Relaxed surfaces of Ba6HfMnZn2Mo2O18 (Immm)

Miller indices refer to the conventional cell with roughly a = 17.3 Å, b = 8.1 Å, c = 5.7 Å. A slab's termination, or an adsorbate's site, needn't be the most stable one. Unless it was free, the lattice is the bulk crystal's, which may come from another functional.

A (101) slab with O2H added as an adsorbate (Ba24HHf4Mn4Mo8O74Zn8, net moment 1 μB), relaxed in r2SCAN+U with the first 36 atoms held:
123
Lattice="9.9626 0 0 -3.4138 14.7676 0 0 0 26.6916" pbc="T T F"
O 5.581 14.455 6.149
O 4.571 6.598 6.63
O -1.737 14.291 6.592
Ba 8.218 3.227 6.836
Ba 3.03 14.038 6.758
O 0.745 2.05 7.186
Mo 0.248 0.273 7.296
O 4.104 8.955 7.514
O 5.791 1.857 7.59
O 2.443 5.545 7.643
O -1.159 9.372 7.638
O 7.448 5.385 7.738
O 0.919 13.014 7.721
Mo 3.351 7.206 7.76
Zn 1.492 3.872 7.897
Zn 4.438 10.697 7.974
Ba 6.77 7.857 8.152
Ba -1.375 11.908 8.198
O 1.711 8.045 8.328
O 8.389 0.904 8.406
O 3.411 12.131 8.416
Ba 3.429 0.622 8.535
Ba 5.07 4.409 8.486
O -0.202 4.303 8.601
O -2.812 14.322 8.951
Hf -0.031 8.866 9.074
O 5.949 10.694 9.253
Mn 1.626 12.559 9.349
Hf 6.688 1.474 9.359
O 2.581 3.18 9.382
Mn 8.253 5.177 9.399
O 4.084 6.93 9.369
O -0.875 6.976 9.414
O 0.871 10.746 9.359
O 2.439 14.364 9.42
O 7.433 3.383 9.478
O 6.689 5.882 10.199
O 0.053 13.24 10.189
O 4.915 2.188 10.347
Ba 1.444 5.857 10.34
O -1.679 9.636 10.35
Ba 4.914 13.287 10.337
Ba -0.067 2.251 10.398
Ba 3.197 9.655 10.429
O 5.828 8.631 11.028
Mo 6.652 10.334 11.03
O 2.489 1.132 11.111
O 4.054 4.634 11.117
O -2.566 12.121 11.067
O 2.464 12.162 11.077
Mo 3.316 2.924 11.169
O -0.847 4.786 11.184
Zn 5.114 6.62 11.204
O 0.894 8.488 11.271
Zn -1.588 13.919 11.274
O 7.496 1.073 11.363
O 5.094 11.031 11.93
O 1.771 3.579 12.025
Ba 8.221 7.26 12.033
Ba -0.005 11.177 12.036
Ba 6.71 3.794 12.144
Ba 1.548 14.618 12.138
O 9.805 0.021 12.243
O 3.197 7.461 12.155
O 4.115 2.527 12.893
O 7.386 9.984 12.851
Zn 3.151 11.878 12.912
Zn -0.129 4.435 13.041
O 5.807 6.255 13.007
Mo 1.637 8.12 12.994
O 0.896 6.403 13.058
O 2.463 9.915 13.071
O -0.93 13.652 13.11
O 4.099 13.693 13.129
Mo 8.286 0.696 13.174
O 9.076 2.417 13.162
Ba 1.722 1.448 13.786
Ba 5.008 8.797 13.797
O 0.03 8.858 13.809
O 6.658 1.391 13.944
Ba 3.433 5.194 13.882
Ba 6.601 12.517 13.855
O 8.216 5.163 13.975
O 1.489 12.568 13.985
O 5.818 4.065 14.742
O 7.472 7.661 14.708
O 4.091 0.293 14.811
Mn 6.643 5.872 14.773
O 2.372 7.862 14.795
Hf -1.734 9.564 14.832
O -0.897 11.446 14.767
Mn -0.089 13.249 14.828
O 9.013 0.33 14.919
Hf 4.885 2.226 14.946
O 0.906 4.11 14.862
O 4.351 11.488 15.203
O 3.198 3.007 15.575
O 5.136 6.742 15.576
Ba -0.115 6.614 15.697
Ba 1.524 10.412 15.654
O 6.519 10.145 15.767
O -1.862 13.671 15.782
Ba 8.194 3.208 15.941
Ba 2.919 13.878 15.899
Zn 0.587 0.356 16.264
Zn 3.452 7.18 16.305
O 7.434 5.644 16.426
O 0.64 12.803 16.452
Mo 1.593 3.863 16.587
O 2.481 5.533 16.601
O -0.842 9.195 16.599
O 5.966 1.741 16.676
O 0.779 2.107 16.692
Mo 4.718 10.776 16.867
O 4.202 9.006 16.991
H 5.372 1.952 17.415
Ba 6.689 7.793 17.351
Ba -1.47 11.776 17.442
O 0.197 4.528 17.452
O 3.294 11.552 17.557
O 5.931 11.361 18.016
O 2.724 3.31 18.252
O 3.721 2.505 18.374

A (101) slab with O2H added as an adsorbate (Ba24HHf4Mn4Mo8O74Zn8, net moment 1 μB), relaxed in r2SCAN+U with the first 36 atoms held:
123
Lattice="9.9626 0 0 -3.4138 14.7676 0 0 0 26.6916" pbc="T T F"
O 5.581 14.455 6.149
O 4.571 6.598 6.63
O -1.737 14.291 6.592
Ba 8.218 3.227 6.836
Ba 3.03 14.038 6.758
O 0.745 2.05 7.186
Mo 0.248 0.273 7.296
O 4.104 8.955 7.514
O 5.791 1.857 7.59
O 2.443 5.545 7.643
O -1.159 9.372 7.638
O 7.448 5.385 7.738
O 0.919 13.014 7.721
Mo 3.351 7.206 7.76
Zn 1.492 3.872 7.897
Zn 4.438 10.697 7.974
Ba 6.77 7.857 8.152
Ba -1.375 11.908 8.198
O 1.711 8.045 8.328
O 8.389 0.904 8.406
O 3.411 12.131 8.416
Ba 3.429 0.622 8.535
Ba 5.07 4.409 8.486
O -0.202 4.303 8.601
O -2.812 14.322 8.951
Hf -0.031 8.866 9.074
O 5.949 10.694 9.253
Mn 1.626 12.559 9.349
Hf 6.688 1.474 9.359
O 2.581 3.18 9.382
Mn 8.253 5.177 9.399
O 4.084 6.93 9.369
O -0.875 6.976 9.414
O 0.871 10.746 9.359
O 2.439 14.364 9.42
O 7.433 3.383 9.478
O 6.695 5.887 10.206
O 0.053 13.234 10.198
O 4.911 2.199 10.322
Ba 1.469 5.834 10.344
Ba 4.917 13.295 10.325
Ba -0.052 2.222 10.391
O -1.658 9.632 10.366
Ba 3.214 9.658 10.424
Mo 6.664 10.349 11.038
O 2.484 1.124 11.107
O 4.054 4.636 11.142
O 5.861 8.628 11.054
O -2.545 12.116 11.077
O 2.463 12.14 11.065
Mo 3.318 2.899 11.198
O -0.849 4.804 11.241
Zn 5.119 6.611 11.208
O 7.502 1.069 11.29
O 0.94 8.473 11.291
Zn -1.589 13.934 11.306
O 1.752 3.582 12.04
Ba 8.27 7.291 12.017
O 5.134 11.02 11.959
Ba 0.013 11.183 12.034
Ba 6.73 3.739 12.1
Ba 1.548 14.622 12.131
O 9.836 0.007 12.213
O 3.266 7.462 12.161
O 4.12 2.486 12.838
O 7.433 9.993 12.879
Zn 3.127 11.899 12.904
Zn -0.027 4.353 13.049
O 5.896 6.254 13.016
Mo 1.702 8.116 13.003
O 4.119 13.658 13.029
Mo 8.289 0.653 13.145
O 9.051 2.417 13.131
O 0.959 6.402 13.09
O 2.521 9.91 13.087
O -0.877 13.63 13.138
O 6.601 1.353 13.831
Ba 5.054 8.822 13.818
O 0.105 8.857 13.836
Ba 1.622 1.406 13.893
Ba 3.44 5.157 13.864
Ba 6.648 12.573 13.939
O 1.576 12.586 14.027
O 8.328 5.16 14.078
O 5.92 4.09 14.666
Mn 6.665 5.864 14.711
O 7.525 7.65 14.708
O 8.901 0.324 14.817
O 2.469 7.846 14.804
Hf -1.669 9.545 14.828
O -0.858 11.452 14.816
O 0.92 4.055 14.922
Mn -0.056 13.224 14.871
O 4.027 0.326 15.014
Hf 5.055 2.266 14.981
O 4.447 11.531 15.344
O 3.301 3.071 15.402
O 5.25 6.675 15.619
Ba 0.094 6.569 15.744
Ba 1.58 10.424 15.677
O 6.604 10.118 15.81
O -1.609 13.829 15.824
Ba 8.343 2.966 15.974
Ba 2.969 13.934 15.975
O 7.631 5.518 16.281
Zn 3.535 7.109 16.326
O 0.7 12.804 16.527
Zn 2.696 0.59 16.615
O 5.945 1.792 16.649
O 1.248 1.928 16.584
Mo 1.758 3.725 16.63
O -0.785 9.155 16.608
O 2.545 5.507 16.652
O 4.298 8.93 16.982
Mo 4.755 10.721 16.961
Ba 6.819 7.821 17.304
Ba -1.484 11.79 17.433
H 4.619 1.938 17.544
O 0.321 4.274 17.507
O 3.317 11.422 17.68
O 3.67 1.797 17.943
O 3.084 3.111 18.039
O 5.984 11.214 18.134

A (101) slab with O2H added as an adsorbate (Ba24HHf4Mn4Mo8O74Zn8, net moment 3 μB), relaxed in r2SCAN+U with the first 36 atoms held:
123
Lattice="9.9626 0 0 -3.4138 14.7676 0 0 0 26.6916" pbc="T T F"
O 5.581 14.455 6.149
O 4.571 6.598 6.63
O -1.737 14.291 6.592
Ba 8.218 3.227 6.836
Ba 3.03 14.038 6.758
O 0.745 2.05 7.186
Mo 0.248 0.273 7.296
O 4.104 8.955 7.514
O 5.791 1.857 7.59
O 2.443 5.545 7.643
O -1.159 9.372 7.638
O 7.448 5.385 7.738
O 0.919 13.014 7.721
Mo 3.351 7.206 7.76
Zn 1.492 3.872 7.897
Zn 4.438 10.697 7.974
Ba 6.77 7.857 8.152
Ba -1.375 11.908 8.198
O 1.711 8.045 8.328
O 8.389 0.904 8.406
O 3.411 12.131 8.416
Ba 3.429 0.622 8.535
Ba 5.07 4.409 8.486
O -0.202 4.303 8.601
O -2.812 14.322 8.951
Hf -0.031 8.866 9.074
O 5.949 10.694 9.253
Mn 1.626 12.559 9.349
Hf 6.688 1.474 9.359
O 2.581 3.18 9.382
Mn 8.253 5.177 9.399
O 4.084 6.93 9.369
O -0.875 6.976 9.414
O 0.871 10.746 9.359
O 2.439 14.364 9.42
O 7.433 3.383 9.478
O 0.05 13.238 10.196
O 4.911 2.21 10.32
Ba 1.466 5.836 10.339
O 6.678 5.887 10.254
Ba 4.921 13.286 10.317
Ba -0.05 2.223 10.381
O -1.659 9.618 10.365
Ba 3.22 9.657 10.433
Mo 6.667 10.343 11.049
O 2.494 1.134 11.113
O 5.859 8.606 11.085
O -2.538 12.103 11.074
O 2.459 12.137 11.066
Mo 3.32 2.907 11.2
O 4.078 4.654 11.179
O -0.848 4.804 11.183
Zn 5.089 6.636 11.194
O 7.497 1.069 11.286
O 0.966 8.466 11.285
Zn -1.596 13.935 11.307
O 5.133 11.022 11.946
O 1.754 3.592 12.025
Ba -1.671 7.277 12.023
Ba 0.013 11.183 12.033
Ba 6.752 3.727 12.095
Ba 1.543 14.62 12.127
O 3.302 7.444 12.207
O 6.428 14.761 12.198
O 4.114 2.49 12.844
O 7.428 9.997 12.871
Zn 3.121 11.899 12.907
Zn -0.054 4.356 13.01
Mo 1.696 8.114 13.015
O 4.128 13.651 13.01
Mo 8.284 0.64 13.13
O 9.061 2.403 13.1
O 0.949 6.4 13.067
O 2.542 9.902 13.103
O -0.873 13.639 13.133
O 5.969 6.26 13.204
O 6.601 1.338 13.827
O 0.104 8.882 13.798
Ba 1.611 1.408 13.875
Ba 3.438 5.158 13.898
Ba 5.043 8.851 13.863
Ba 6.657 12.575 13.939
O 8.29 5.101 13.978
O 1.58 12.596 14.027
O 5.947 4.054 14.65
Mn 6.749 5.785 14.724
O 7.604 7.651 14.721
O 8.902 0.34 14.808
O 2.366 7.835 14.832
Hf -1.666 9.55 14.833
O -0.848 11.464 14.799
O 0.924 4.056 14.88
Mn -0.058 13.221 14.869
O 4.013 0.335 15.021
Hf 5.029 2.245 14.978
O 3.289 3.081 15.422
O 4.467 11.622 15.351
O 5.147 6.802 15.587
Ba -0.014 6.536 15.699
Ba 1.576 10.42 15.692
O 6.599 10.146 15.784
O -1.616 13.823 15.822
Ba 8.311 2.965 15.876
Ba 2.962 13.946 15.995
O 7.31 5.633 16.291
Zn 3.46 7.09 16.323
O 0.694 12.803 16.524
Zn 2.663 0.596 16.608
O 5.944 1.812 16.637
O 1.214 1.926 16.566
Mo 1.7 3.729 16.61
O -0.762 9.198 16.601
O 2.458 5.502 16.688
O 4.172 9.069 16.954
Mo 4.725 10.816 16.975
Ba 6.661 7.916 17.286
O 0.204 4.262 17.417
Ba -1.478 11.784 17.437
H 4.549 1.977 17.575
O 3.348 11.616 17.705
O 3.611 1.821 17.955
O 3.015 3.132 18.042
O 6.003 11.159 18.153
